Relaxed point defects in C3H5NBr (P-1)

Each is one defect in a periodic cell, named by the atoms that it adds and removes. Nearby atoms may have rearranged, and its site needn't be the most stable one. Unless it was free, the lattice is the bulk crystal's, which may come from another functional.

N in place of one C atom (Br10C29H50N11, charge +1), loosely relaxed in r2SCAN+rVV10:
100
Lattice="-5.5683 -3.4384 -7.9494 -6.5475 -2.4802 7.7976 -10.1126 5.9933 -0.0891" pbc="T T T"
C -15.092 2.56 -6.774
H -10.517 -1.615 -6.356
N -14.5 2.655 -5.479
N -8.864 -3.47 -5.419
Br -7.806 -0.354 -5.29
H -13.793 1.894 -5.341
H -8.38 -2.559 -5.231
H -3.938 -2.376 -5.249
Br -12.526 -0.084 -5.207
H -9.587 -3.554 -4.661
H -15.231 2.591 -4.681
H -13.925 0.096 -3.452
H -9.36 0.031 -3.427
H -4.999 0.098 -3.346
Br -6.427 -3.214 -2.969
Br -12.033 2.82 -2.955
Br -10.928 -3.237 -2.853
H -10.559 -0.953 -2.827
H -15.072 -0.916 -2.813
H -6.189 -0.885 -2.754
H -10.76 0.74 -2.806
H -19.694 0.776 -2.849
H -15.326 0.766 -2.779
N -14.62 0.012 -2.667
N -10.078 -0.034 -2.678
H -6.388 0.805 -2.684
N -5.708 0.024 -2.577
H -12.843 -1.729 -1.784
H -8.371 -1.818 -1.71
H -4.024 -1.813 -1.665
H -9.642 4.178 -1.667
C -18.365 0.03 -1.427
C -9.461 0.001 -1.351
C -13.961 0.063 -1.366
C -5.078 0.024 -1.261
C -17.5 -1.007 -1.104
C -13.05 -0.939 -1.069
C -8.581 -1.015 -1.01
C -9.85 4.972 -0.951
C -4.219 -1.02 -0.949
H -10.47 1.81 -0.77
H -9.191 -4.116 -0.747
H -14.974 1.865 -0.75
H -13.71 -4.097 -0.612
C -18.628 1.073 -0.551
H -6.036 1.855 -0.647
C -9.764 1.036 -0.48
C -14.257 1.092 -0.485
C -13.019 -4.918 -0.429
C -5.356 1.053 -0.373
C -16.869 -0.999 0.135
C -7.973 -1.003 0.241
C -12.411 -0.917 0.164
C -3.623 -1.041 0.307
C -9.233 4.979 0.292
H -16.177 -1.792 0.409
H -11.684 -1.681 0.427
H -7.275 -1.783 0.531
H -13.067 4.141 0.498
H -8.526 4.208 0.591
C -18.002 1.076 0.691
C -13.615 1.103 0.749
N -12.408 -4.949 0.774
C -9.158 1.052 0.771
C -4.752 1.029 0.878
C -17.13 0.044 1.008
C -8.27 0.04 1.106
C -12.706 0.101 1.057
C -3.901 -0.019 1.204
H -18.183 1.883 1.396
H -12.666 -4.201 1.453
H -13.823 1.894 1.464
H -9.371 1.852 1.474
N -16.479 0.077 2.313
H -15.766 -0.661 2.415
N -12.056 0.128 2.363
N -7.638 0.087 2.421
H -6.939 -0.672 2.545
H -11.374 -0.644 2.473
H -16.032 1.008 2.481
H -11.582 1.046 2.517
H -2.616 -0.814 2.636
H -7.185 1.015 2.574
Br -10.178 -2.74 2.653
Br -11.307 3.335 2.665
Br -15.829 3.296 2.765
H -17.179 -0.011 3.095
H -12.763 0.056 3.139
H -8.343 0.006 3.197
H -12.716 3.55 4.438
H -7.079 -2.415 4.537
Br -14.238 0.248 4.834
Br -9.723 0.185 4.977
H -13.886 2.53 5.022
H -8.26 -3.425 5.14
H -8.497 -1.707 5.195
N -13.428 3.452 5.206
N -7.806 -2.487 5.314
H -11.745 1.626 6.141
C -7.175 -2.48 6.612

N in place of one C atom (Br10C29H50N11, charge -1), loosely relaxed in r2SCAN+rVV10:
100
Lattice="-5.5683 -3.4384 -7.9494 -6.5475 -2.4802 7.7976 -10.1126 5.9933 -0.0891" pbc="T T T"
C -15.018 2.579 -6.834
H -10.422 -1.614 -6.408
N -8.741 -3.446 -5.5
N -14.376 2.588 -5.527
H -13.697 1.807 -5.419
H -13.895 3.507 -5.354
H -8.287 -2.522 -5.312
Br -12.429 -0.171 -5.243
Br -8.143 -0.27 -5.024
H -15.09 2.52 -4.758
H -9.453 -3.537 -4.729
H -4.943 0.079 -3.384
H -9.615 0.019 -3.319
H -13.775 0.186 -3.349
Br -10.847 -3.243 -3
Br -6.439 -3.133 -2.983
Br -12.041 2.786 -3.004
H -15.033 -0.765 -2.863
H -19.724 0.769 -2.871
H -6.148 -0.899 -2.789
H -15.17 0.918 -2.758
H -6.339 0.802 -2.723
H -10.798 -0.93 -2.648
N -5.663 0.015 -2.615
N -14.529 0.114 -2.636
H -10.972 0.759 -2.619
N -10.295 -0.026 -2.523
H -3.993 -1.838 -1.701
H -8.447 -1.742 -1.731
H -12.704 -1.621 -1.716
H -9.695 4.147 -1.694
C -18.382 0.039 -1.451
C -5.025 0.016 -1.306
C -13.996 0.06 -1.264
C -9.601 0.006 -1.244
C -17.498 -0.987 -1.142
C -8.654 -0.974 -0.992
C -4.17 -1.032 -0.995
C -13.094 -0.925 -0.981
C -9.854 4.963 -0.995
H -13.568 -4.006 -0.81
H -9.253 -4.144 -0.745
H -5.974 1.846 -0.686
C -18.663 1.065 -0.565
H -15.081 1.85 -0.634
H -10.651 1.757 -0.555
C -12.921 -4.829 -0.517
C -5.292 1.044 -0.416
C -14.384 1.067 -0.365
C -9.904 1.002 -0.327
C -16.86 -0.97 0.09
C -7.973 -0.965 0.222
C -3.547 -1.043 0.248
C -9.222 4.965 0.242
H -16.144 -1.743 0.351
N -12.788 -1.169 0.412
H -12.988 4.14 0.428
H -7.232 -1.725 0.452
H -8.556 4.153 0.524
C -12.283 -4.834 0.718
C -18.032 1.069 0.675
H -13.501 -1.783 0.843
C -4.668 1.029 0.825
C -13.58 1.12 0.799
C -9.205 1.021 0.876
C -17.131 0.061 0.975
C -8.262 0.037 1.135
C -3.805 -0.013 1.138
C -12.745 0.084 1.088
H -12.417 -4.004 1.406
H -18.226 1.867 1.385
H -13.572 2.01 1.425
H -9.395 1.801 1.608
H -11.177 -0.633 2.231
N -16.455 0.104 2.266
N -11.906 0.101 2.286
H -15.778 -0.674 2.381
N -7.583 0.068 2.424
H -15.955 1.014 2.382
H -11.464 1.028 2.442
H -6.894 -0.705 2.525
H -2.471 -0.772 2.553
H -7.112 0.992 2.568
Br -15.791 3.309 2.664
Br -11.27 3.36 2.731
Br -10.023 -2.74 2.77
H -12.468 -0.07 3.144
H -17.142 0.062 3.059
H -8.275 0.004 3.216
H -12.738 3.549 4.419
H -7.077 -2.401 4.485
Br -14.143 0.256 4.866
Br -9.712 0.264 4.905
H -13.895 2.516 5.015
H -8.259 -3.386 5.098
H -8.465 -1.693 5.157
N -13.45 3.45 5.187
N -7.78 -2.471 5.266
H -11.727 1.66 6.093
C -7.129 -2.455 6.571

N in place of one H atom (Br10C30H49N11, charge -2), loosely relaxed in r2SCAN+rVV10:
100
Lattice="-5.5683 -3.4384 -7.9494 -6.5475 -2.4802 7.7976 -10.1126 5.9933 -0.0891" pbc="T T T"
C -15.009 2.568 -6.731
H -10.486 -1.603 -6.409
N -8.761 -3.414 -5.567
H -8.314 -2.487 -5.37
N -14.385 2.567 -5.416
H -13.726 1.771 -5.3
Br -12.475 -0.193 -5.164
H -13.881 3.481 -5.23
Br -8.196 -0.246 -5.008
H -9.473 -3.516 -4.789
H -15.115 2.525 -4.662
H -14.043 0.219 -3.474
H -9.67 -0.095 -3.238
Br -10.832 -3.286 -3.092
Br -6.494 -3.045 -2.937
H -6.179 -0.706 -2.903
Br -11.966 2.73 -2.922
H -15.266 -0.681 -2.846
H -19.762 0.755 -2.832
H -15.38 1.007 -2.789
H -6.334 0.984 -2.781
N -14.737 0.197 -2.698
N -5.672 0.182 -2.695
H -10.819 -1.02 -2.463
H -10.999 0.673 -2.531
N -10.32 -0.107 -2.416
H -13.035 -1.61 -1.959
H -3.992 -1.697 -1.825
H -8.447 -1.771 -1.629
H -9.765 4.086 -1.543
C -18.401 0.029 -1.423
C -5.057 0.122 -1.375
C -14.046 0.182 -1.4
C -13.171 -0.851 -1.194
C -9.589 -0.014 -1.161
C -17.482 -0.973 -1.143
C -4.191 -0.925 -1.088
C -8.641 -0.987 -0.905
C -9.88 4.926 -0.866
H -13.356 -3.915 -0.778
H -9.319 -4.188 -0.659
H -6.04 1.902 -0.683
H -14.987 1.993 -0.677
C -12.803 -4.791 -0.456
C -18.698 1.035 -0.516
C -14.301 1.178 -0.472
H -10.644 1.743 -0.502
C -5.342 1.106 -0.44
C -9.891 0.998 -0.267
C -12.436 -0.981 0.029
C -16.829 -0.959 0.083
N -11.546 -1.948 0.17
C -3.571 -0.967 0.156
H -16.082 -1.713 0.315
C -7.983 -0.965 0.315
H -13.007 4.212 0.314
C -9.261 4.918 0.375
H -7.242 -1.721 0.56
C -18.043 1.036 0.711
C -13.618 1.073 0.75
H -8.649 4.075 0.682
C -12.2 -4.801 0.796
C -4.721 1.066 0.8
C -17.119 0.042 0.995
C -12.743 0.04 1.019
C -9.234 1.007 0.957
H -11.13 -1.843 1.102
C -3.838 0.033 1.08
C -8.299 0.026 1.232
H -12.279 -3.926 1.432
H -18.254 1.813 1.44
H -13.767 1.83 1.516
H -9.463 1.768 1.696
N -12.074 -0.085 2.284
N -16.443 0.078 2.286
H -15.772 -0.713 2.399
H -15.943 0.987 2.411
H -2.491 -0.745 2.483
N -7.649 0.042 2.534
H -11.571 0.773 2.511
H -6.959 -0.727 2.636
H -7.177 0.959 2.701
Br -15.795 3.279 2.654
Br -11.373 3.406 2.756
Br -9.805 -2.918 3.03
H -12.77 -0.176 3.025
H -17.127 0.036 3.084
H -8.362 -0.035 3.31
H -11.48 -2.224 4.353
H -12.804 3.499 4.441
H -7.01 -2.377 4.569
Br -9.71 0.255 5.024
Br -14.328 0.283 5.055
H -13.962 2.487 5.092
H -8.198 -3.359 5.156
H -8.399 -1.679 5.24
N -13.501 3.423 5.233
N -7.712 -2.456 5.347
H -11.703 1.687 6.079
C -7.083 -2.446 6.659

N in place of one H atom (Br10C30H49N11, charge +1, atomic moments summing to 0.6 μB), loosely relaxed in r2SCAN+rVV10:
100
Lattice="-5.5683 -3.4384 -7.9494 -6.5475 -2.4802 7.7976 -10.1126 5.9933 -0.0891" pbc="T T T"
C -5.831 -2.595 -6.94
C -15.015 2.403 -6.772
H -10.378 -1.491 -6.317
H -6.075 -1.859 -6.18
N -14.357 2.377 -5.474
N -8.721 -3.332 -5.413
H -13.676 3.138 -5.354
H -8.028 -4.098 -5.313
H -13.814 1.492 -5.339
H -8.255 -2.411 -5.25
Br -12.442 -0.232 -5.09
Br -7.972 -0.126 -5.127
H -15.049 2.479 -4.681
H -9.429 -3.413 -4.634
H -13.918 -0.101 -3.467
H -9.467 0.094 -3.417
Br -10.904 -3.198 -2.996
Br -12.193 2.848 -3.017
Br -6.329 -3.158 -2.935
H -15.097 -1.086 -2.834
H -10.617 -0.932 -2.797
H -6.029 -0.868 -2.767
H -15.331 0.593 -2.834
H -19.756 0.873 -2.806
N -14.635 -0.163 -2.691
H -10.868 0.753 -2.734
N -10.164 0 -2.634
N -5.727 0.096 -2.488
H -6.539 0.75 -2.526
H -8.367 -1.749 -1.805
H -12.895 -1.913 -1.66
H -9.567 4.138 -1.737
H -4.073 -1.772 -1.581
C -13.994 -0.076 -1.382
C -18.416 0.107 -1.402
C -9.492 0.029 -1.341
C -5.076 0.095 -1.177
C -8.57 -0.972 -1.072
C -17.561 -0.94 -1.084
C -13.122 -1.071 -1.01
C -9.772 4.9 -0.991
C -4.229 -0.961 -0.876
H -14.981 1.787 -0.884
H -9.235 -4.043 -0.703
H -10.513 1.804 -0.666
H -13.714 -4.234 -0.613
C -14.281 1.019 -0.567
H -5.983 1.952 -0.573
C -18.672 1.145 -0.517
C -12.996 -5.017 -0.385
C -9.789 1.029 -0.426
C -5.306 1.145 -0.303
C -7.897 -0.962 0.144
C -16.935 -0.962 0.158
C -9.136 4.866 0.242
C -12.459 -1.021 0.268
N -11.644 -2.091 0.378
H -16.263 -1.77 0.435
H -7.159 -1.726 0.375
C -3.584 -0.959 0.356
H -8.414 4.086 0.473
H -13.017 4.229 0.535
C -18.04 1.129 0.721
C -13.652 1.077 0.677
C -9.125 1.03 0.797
C -4.657 1.139 0.925
C -17.191 0.077 1.042
C -8.191 0.035 1.061
C -12.767 0.1 1.099
C -3.811 0.085 1.239
H -13.864 1.917 1.335
H -18.184 1.944 1.426
H -9.331 1.804 1.531
Br -10.633 -2.315 1.949
N -16.54 0.083 2.346
N -7.51 0.056 2.35
H -15.85 -0.692 2.445
H -6.809 -0.708 2.443
N -12.21 0.311 2.415
H -16.069 1.003 2.519
H -7.052 0.982 2.524
H -11.901 1.323 2.524
H -11.395 -0.276 2.631
Br -15.793 3.263 2.67
Br -11.328 3.334 2.753
H -17.246 0.004 3.12
H -8.199 -0.04 3.134
H -12.927 0.163 3.187
H -12.797 3.61 4.469
H -7.013 -2.44 4.557
H -11.613 -2.029 4.6
Br -9.808 0.007 4.746
Br -14.217 0.282 4.918
H -8.197 -3.457 5.144
H -13.978 2.62 5.08
H -8.414 -1.753 5.226
N -13.501 3.533 5.245
N -7.73 -2.531 5.32
H -11.828 1.692 6.155
C -7.103 -2.549 6.634

Br in place of one C atom (Br11C29H50N10, charge +1), loosely relaxed in r2SCAN+rVV10:
100
Lattice="-5.5683 -3.4384 -7.9494 -6.5475 -2.4802 7.7976 -10.1126 5.9933 -0.0891" pbc="T T T"
C -6.02 -3.205 -7.7
C -14.974 2.171 -7.069
H -10.458 -1.713 -6.392
N -14.569 2.553 -5.737
H -4.119 -2.442 -5.585
H -13.798 1.925 -5.422
H -8.24 -2.798 -5.293
Br -7.968 -0.288 -5.346
Br -12.392 -0.08 -5.109
H -15.335 2.484 -5.015
H -9.545 -3.575 -4.694
H -4.942 0.016 -3.37
H -13.938 0.158 -3.448
H -9.326 0.751 -3.168
Br -6.515 -3.192 -3.078
Br -10.697 -2.946 -3.084
H -10.239 -0.669 -2.898
Br -12.165 2.765 -2.896
H -6.146 -0.987 -2.81
H -15.086 -0.851 -2.787
H -15.331 0.845 -2.769
N -14.63 0.084 -2.659
H -6.351 0.716 -2.733
N -5.681 -0.067 -2.616
H -10.854 0.889 -2.555
N -9.999 0.283 -2.535
H -1.863 -0.996 -2.416
H -12.541 -1.367 -2.018
H -4.146 -1.982 -1.671
H -8.396 -1.648 -1.616
C -18.439 0.076 -1.535
C -13.941 0.135 -1.377
C -5.082 -0.081 -1.293
C -12.854 -0.709 -1.211
C -9.392 0.22 -1.208
C -9.552 4.611 -1.168
C -17.615 -0.966 -1.134
H -9.241 -4.03 -0.988
C -4.293 -1.172 -0.963
C -8.569 -0.852 -0.895
C -18.711 1.163 -0.721
H -5.96 1.792 -0.692
H -10.312 2.062 -0.581
H -15.204 1.673 -0.55
C -14.366 1.002 -0.382
C -5.315 0.964 -0.411
C -9.64 1.251 -0.315
Br -12.37 -3.757 -0.15
C -12.17 -0.694 -0.001
C -17.047 -0.922 0.136
C -8.858 4.654 0.121
H -11.289 -1.311 0.154
C -3.681 -1.204 0.283
C -7.974 -0.9 0.363
H -8.032 4.013 0.408
H -16.396 -1.721 0.475
C -18.144 1.211 0.546
H -13.162 3.951 0.478
H -7.32 -1.722 0.637
H -1.412 0.106 0.755
C -4.713 0.928 0.84
C -13.689 0.996 0.837
C -9.037 1.207 0.936
C -12.608 0.14 1.014
C -17.328 0.164 0.953
C -3.897 -0.15 1.16
H -18.344 2.047 1.21
H -13.6 -3.136 1.324
C -8.221 0.131 1.257
H -13.998 1.666 1.635
H -9.2 2.004 1.653
N -11.903 0.132 2.288
N -16.749 0.243 2.288
H -11.221 -0.652 2.362
H -15.95 -0.39 2.408
N -3.261 -0.186 2.468
H -11.43 1.05 2.457
H -16.412 1.223 2.488
H -2.661 -1.034 2.586
N -7.605 0.122 2.575
Br -10.139 -2.719 2.734
H -6.941 -0.669 2.691
Br -11.311 3.284 2.657
H -7.111 1.025 2.756
Br -15.923 3.309 2.878
H -17.457 0.046 3.046
H -12.587 0.038 3.079
H -8.326 0.05 3.344
H -12.728 3.522 4.333
Br -14.165 0.1 4.6
H -7.239 -2.501 4.734
H -13.925 2.534 4.911
H -14.163 4.201 4.94
Br -9.69 0.251 5.087
N -13.465 3.449 5.085
N -7.82 -2.633 5.602
H -8.414 -1.784 5.711
H -15.866 1.454 5.819
H -11.838 1.634 6.155
C -17.066 3.062 6.628

Br in place of one C atom (Br11C29H50N10, charge +2, atomic moments summing to 0.6 μB), loosely relaxed in r2SCAN+rVV10:
100
Lattice="-5.5683 -3.4384 -7.9494 -6.5475 -2.4802 7.7976 -10.1126 5.9933 -0.0891" pbc="T T T"
C -14.693 2.513 -6.86
H -10.486 -1.72 -6.245
N -14.165 2.435 -5.541
H -13.537 1.564 -5.441
H -8.393 -2.777 -5.258
H -13.625 3.289 -5.266
Br -12.41 -0.179 -5.171
Br -7.921 -0.43 -5.092
H -14.932 2.362 -4.833
H -7.167 -1.688 -4.144
H -13.879 -0.037 -3.446
H -9.483 0.207 -3.33
Br -6.495 -2.915 -3.203
Br -10.839 -3.193 -2.927
H -19.672 0.781 -2.896
Br -12.195 2.687 -2.891
H -14.951 -1.152 -2.819
H -10.58 -0.893 -2.757
H -6.303 -0.542 -2.761
H -15.356 0.48 -2.825
N -14.581 -0.174 -2.674
H -6.324 1.138 -2.666
N -10.166 0.049 -2.567
N -5.717 0.288 -2.589
H -10.901 0.785 -2.639
H -12.675 -1.733 -1.754
H -4.079 -1.65 -1.844
H -8.476 -1.774 -1.684
H -9.702 4.114 -1.728
C -18.342 0.06 -1.468
C -13.957 -0.047 -1.365
C -9.496 0.066 -1.27
C -5.088 0.169 -1.287
H -13.774 -4.038 -1.088
C -17.561 -1.02 -1.077
C -4.255 -0.918 -1.061
C -9.834 4.964 -1.066
C -12.964 -0.961 -1.042
C -8.628 -0.973 -0.968
H -9.032 -3.991 -0.911
C -13.063 -4.812 -0.807
H -15.105 1.679 -0.773
C -18.534 1.17 -0.658
H -10.442 1.891 -0.634
C -14.334 0.963 -0.495
H -6.022 1.956 -0.526
C -9.744 1.097 -0.378
C -5.351 1.126 -0.319
C -3.657 -1.063 0.184
C -16.978 -1.001 0.186
C -12.316 -0.852 0.182
C -9.171 4.958 0.177
C -7.97 -0.988 0.257
H -13.114 4.089 0.305
H -11.49 -1.509 0.444
H -16.37 -1.838 0.521
H -7.275 -1.783 0.513
H -8.629 4.054 0.468
C -17.953 1.191 0.606
Br -11.986 -4.267 0.695
C -13.7 1.055 0.739
C -4.742 0.988 0.919
C -9.097 1.077 0.851
C -17.194 0.099 1.003
C -3.914 -0.101 1.148
C -12.705 0.145 1.063
C -8.231 0.036 1.155
H -18.093 2.042 1.266
H -13.977 1.841 1.438
H -9.272 1.866 1.577
N -16.602 0.149 2.339
N -12.042 0.262 2.355
H -2.634 -1.009 2.525
H -15.846 -0.534 2.468
H -11.317 -0.461 2.493
N -3.314 -0.218 2.464
N -7.573 0.041 2.453
H -16.205 1.105 2.527
H -11.602 1.208 2.469
H -6.889 -0.736 2.551
H -7.096 0.951 2.623
Br -10.168 -2.828 2.704
Br -15.804 3.293 2.721
Br -11.19 3.405 2.699
H -17.314 -0.005 3.098
H -12.738 0.191 3.141
H -4.041 -0.316 3.216
H -8.277 -0.041 3.228
H -7.166 -2.615 4.395
H -11.556 -2.189 4.441
H -12.7 3.529 4.391
Br -14.302 0.295 4.762
Br -9.775 0.143 4.886
H -8.601 -1.962 5.037
H -18.393 2.343 5.031
H -13.878 2.534 5.009
N -7.868 -2.68 5.192
N -13.406 3.456 5.165
H -11.847 1.569 6.211
C -7.171 -2.497 6.456

Br in place of one H atom (Br11C30H49N10, charge -2), loosely relaxed in r2SCAN+rVV10:
100
Lattice="-5.5683 -3.4384 -7.9494 -6.5475 -2.4802 7.7976 -10.1126 5.9933 -0.0891" pbc="T T T"
C -15.105 2.564 -6.802
H -10.274 -1.572 -6.397
N -8.594 -3.425 -5.589
N -14.5 2.553 -5.477
H -13.826 1.769 -5.367
H -8.193 -2.49 -5.336
H -14.013 3.477 -5.27
Br -12.436 -0.078 -5.081
H -9.325 -3.572 -4.817
H -15.225 2.489 -4.721
Br -8.357 -0.369 -4.643
H -5.012 0.082 -3.381
H -14.03 0.194 -3.446
Br -10.721 -3.379 -3.307
H -9.904 -0.273 -3.084
H -15.283 -0.781 -3.008
Br -6.48 -3.157 -2.867
H -19.647 0.773 -2.879
H -15.466 0.902 -2.884
Br -11.898 2.812 -2.86
N -14.808 0.103 -2.753
H -6.245 -0.795 -2.71
H -6.372 0.899 -2.678
N -5.717 0.094 -2.584
H -11.052 0.761 -2.373
N -10.399 -0.028 -2.189
H -3.946 -1.697 -1.809
H -10.896 -0.894 -1.83
H -8.239 -1.39 -1.739
H -9.592 4.21 -1.714
H -14.48 -2.058 -1.38
C -18.36 -0.031 -1.438
C -14.298 0.04 -1.38
C -4.998 0.107 -1.326
C -17.545 -1.099 -1.09
C -4.111 -0.926 -1.064
C -9.445 0.272 -1.141
H -14.31 2.181 -1.109
C -8.404 -0.628 -0.986
C -9.788 5.01 -1.008
H -13.516 -3.964 -0.821
C -14.124 -1.208 -0.804
H -9.159 -4.155 -0.747
C -14.056 1.217 -0.69
C -18.611 1.015 -0.568
H -5.92 1.916 -0.638
C -12.911 -4.817 -0.531
C -5.211 1.126 -0.412
H -10.585 1.9 -0.318
C -9.753 1.217 -0.18
Br -10.685 -2.299 -0.028
C -3.437 -0.963 0.147
C -16.951 -1.112 0.167
C -7.677 -0.634 0.191
H -12.853 4.228 0.283
C -9.234 4.979 0.26
H -6.914 -1.385 0.375
H -16.29 -1.918 0.466
C -13.538 -1.389 0.451
C -13.455 1.103 0.562
H -8.575 4.167 0.558
C -12.362 -4.845 0.748
C -18.005 1.01 0.682
C -4.546 1.093 0.807
C -13.153 -0.177 1.006
C -17.174 -0.049 1.024
C -9.028 1.214 1.005
C -3.674 0.044 1.07
C -8.035 0.261 1.177
H -13.234 1.987 1.152
H -12.556 -4.008 1.415
H -18.182 1.833 1.369
H -9.269 1.91 1.798
H -11.675 -1.132 2.046
N -12.265 -0.292 2.199
N -16.504 -0.022 2.319
H -11.652 0.525 2.325
H -2.315 -0.744 2.437
H -15.976 0.875 2.431
H -15.866 -0.835 2.453
N -7.395 0.196 2.475
Br -15.752 3.16 2.507
H -6.698 -0.565 2.552
H -6.942 1.106 2.719
Br -11.348 3.279 2.66
H -12.813 -0.377 3.075
H -17.19 -0.029 3.116
Br -9.981 -3.027 3.191
H -8.128 0.062 3.221
H -6.917 -2.351 4.445
H -12.693 3.491 4.424
Br -9.875 0.199 4.552
Br -14.174 0.305 4.89
H -8.147 -3.298 5.02
H -13.885 2.501 5.004
H -8.32 -1.628 5.069
N -7.642 -2.402 5.206
N -13.407 3.416 5.191
H -11.79 1.535 6.155
C -7.058 -2.405 6.539

Br in place of one H atom (Br11C30H49N10, charge -1, atomic moments summing to 0.7 μB), loosely relaxed in r2SCAN+rVV10:
100
Lattice="-5.5683 -3.4384 -7.9494 -6.5475 -2.4802 7.7976 -10.1126 5.9933 -0.0891" pbc="T T T"
C -5.812 -2.526 -6.875
C -14.995 2.479 -6.696
H -10.443 -1.596 -6.39
H -6.034 -1.761 -6.139
N -8.723 -3.413 -5.545
H -8.263 -2.493 -5.36
N -14.343 2.497 -5.396
H -13.667 1.713 -5.284
H -13.861 3.423 -5.211
Br -12.433 -0.2 -5.085
Br -8.089 -0.221 -5.075
H -9.437 -3.497 -4.76
H -15.064 2.45 -4.635
H -14.081 0.154 -3.531
H -4.984 0.058 -3.36
H -9.493 -0.024 -3.342
Br -10.83 -3.246 -3.166
Br -6.533 -3.168 -3.005
H -15.293 -0.819 -2.983
H -19.699 0.834 -2.861
H -15.506 0.872 -2.931
H -6.255 -0.823 -2.767
N -14.827 0.094 -2.798
Br -11.922 2.696 -2.799
H -6.367 0.874 -2.724
N -5.73 0.06 -2.603
H -10.81 0.766 -2.613
H -10.625 -0.933 -2.531
N -10.125 -0.018 -2.503
H -13.481 -1.884 -1.765
H -4.009 -1.756 -1.753
H -8.225 -1.651 -1.731
H -9.479 4.216 -1.662
C -14.231 0.101 -1.464
C -18.375 0.063 -1.442
C -9.367 0.104 -1.266
C -5.073 0.061 -1.307
C -17.526 -0.983 -1.108
C -13.543 -1.036 -1.088
C -4.201 -0.979 -1.02
C -8.418 -0.867 -1.005
H -14.9 2.094 -0.972
C -9.703 4.974 -0.917
H -9.21 -4.085 -0.743
C -14.337 1.224 -0.654
H -6.032 1.869 -0.655
H -13.68 -4.184 -0.567
C -18.641 1.104 -0.565
H -10.444 1.835 -0.581
C -5.331 1.078 -0.404
C -12.972 -4.972 -0.323
C -9.694 1.085 -0.347
C -12.939 -1.061 0.147
C -16.916 -0.989 0.143
Br -10.907 -2.265 0.211
C -3.558 -0.998 0.21
C -7.792 -0.889 0.231
C -9.085 4.945 0.324
H -16.23 -1.784 0.422
H -12.969 4.203 0.368
H -7.071 -1.663 0.478
C -13.681 1.206 0.578
H -8.356 4.178 0.566
C -18.033 1.098 0.686
C -4.694 1.058 0.83
C -12.98 0.062 0.94
C -9.07 1.067 0.894
C -17.183 0.05 1.022
C -3.811 0.025 1.11
C -8.147 0.068 1.164
H -13.726 2.067 1.237
H -18.23 1.902 1.39
H -9.312 1.815 1.642
H -11.516 -0.733 2.123
N -12.218 0.028 2.196
N -16.536 0.07 2.328
H -15.857 -0.71 2.438
H -11.741 0.935 2.377
H -2.464 -0.746 2.499
N -7.552 0.034 2.49
H -16.052 0.987 2.482
H -6.882 -0.752 2.603
Br -11.4 3.255 2.63
H -7.066 0.933 2.707
Br -15.776 3.227 2.68
H -12.832 -0.127 3.026
H -17.23 0.005 3.117
H -8.297 -0.047 3.231
Br -9.858 -3.021 3.294
H -12.747 3.561 4.42
H -6.977 -2.405 4.612
Br -9.869 0.232 4.786
Br -14.172 0.305 4.85
H -13.924 2.573 5.028
H -8.191 -3.366 5.185
N -13.449 3.49 5.199
H -8.362 -1.701 5.275
N -7.682 -2.476 5.387
H -11.769 1.652 6.136
C -7.057 -2.495 6.697

Br in place of one N atom (Br11C30H50N9, charge +1, atomic moments summing to 0.5 μB), loosely relaxed in r2SCAN+rVV10:
100
Lattice="-5.5683 -3.4384 -7.9494 -6.5475 -2.4802 7.7976 -10.1126 5.9933 -0.0891" pbc="T T T"
C -15.122 2.488 -7.02
H -10.366 -1.507 -6.364
N -8.794 -3.41 -5.47
Br -14.138 2.436 -5.377
H -8.326 -2.489 -5.296
Br -7.929 -0.256 -5.011
Br -12.144 -0.337 -4.904
H -9.497 -3.497 -4.69
H -10.669 2.388 -4.662
H -15.735 2.74 -3.965
H -13.814 -0.064 -3.521
H -9.425 0.137 -3.236
H -15.317 0.495 -2.963
H -14.952 -1.137 -2.931
Br -12.157 2.765 -2.868
Br -10.762 -3.232 -2.821
Br -6.611 -3.178 -2.793
H -6.341 -0.641 -2.755
N -14.561 -0.175 -2.779
H -19.741 0.784 -2.728
H -10.584 -0.87 -2.629
H -10.818 0.811 -2.556
H -6.41 1.028 -2.616
N -10.118 0.049 -2.455
N -5.771 0.193 -2.549
H -9.769 4.184 -1.936
H -12.847 -1.861 -1.678
H -4.125 -1.75 -1.675
H -8.525 -1.813 -1.561
C -13.995 -0.054 -1.444
C -18.354 0.031 -1.362
C -5.103 0.13 -1.252
C -9.452 0.068 -1.161
C -9.948 4.953 -1.19
C -17.487 -1.009 -1.063
C -13.097 -1.024 -1.029
C -4.288 -0.953 -0.955
H -15.015 1.78 -0.986
C -8.61 -0.991 -0.859
H -13.845 -4.148 -0.807
H -9.159 -4.116 -0.653
C -13.128 -4.933 -0.583
C -14.312 1.029 -0.642
H -5.961 2.002 -0.615
C -18.582 1.078 -0.479
H -10.34 1.93 -0.537
C -5.306 1.171 -0.362
C -9.671 1.113 -0.277
C -9.285 4.919 0.022
C -16.853 -1.022 0.176
C -12.511 -0.919 0.225
H -8.553 4.141 0.24
C -7.925 -0.994 0.349
C -3.653 -1.002 0.282
H -16.179 -1.831 0.445
H -13.106 4.166 0.445
C -12.459 -4.958 0.644
H -7.251 -1.806 0.612
H -11.809 -1.672 0.569
C -13.729 1.144 0.611
C -17.934 1.072 0.75
H -7.084 3.157 0.811
C -8.999 1.105 0.942
C -4.667 1.129 0.867
C -12.845 0.163 1.024
C -17.096 0.013 1.063
C -3.862 0.042 1.17
C -8.133 0.057 1.229
H -13.973 1.983 1.258
H -12.655 -4.185 1.382
H -18.076 1.879 1.46
H -9.146 1.911 1.654
N -12.25 0.317 2.346
N -16.487 0 2.388
H -10.313 -4.051 2.516
H -15.808 -0.78 2.501
H -11.466 -0.322 2.513
N -7.441 0.063 2.511
H -11.888 1.299 2.486
Br -10.071 -2.585 2.603
H -2.542 -0.753 2.569
H -6.776 -0.733 2.604
H -16.014 0.909 2.589
H -6.938 0.976 2.671
Br -15.774 3.245 2.758
Br -11.359 3.384 2.765
H -12.953 0.175 3.119
H -8.134 0.014 3.295
H -7.235 -2.458 4.387
H -11.631 -2.205 4.481
H -12.812 3.51 4.501
Br -9.876 0.161 4.74
Br -14.265 0.28 4.923
H -8.414 -3.443 5.023
H -8.629 -1.738 5.065
N -7.948 -2.516 5.162
H -13.966 2.527 5.169
N -13.481 3.444 5.307
H -11.755 1.627 6.173
C -7.281 -2.495 6.45
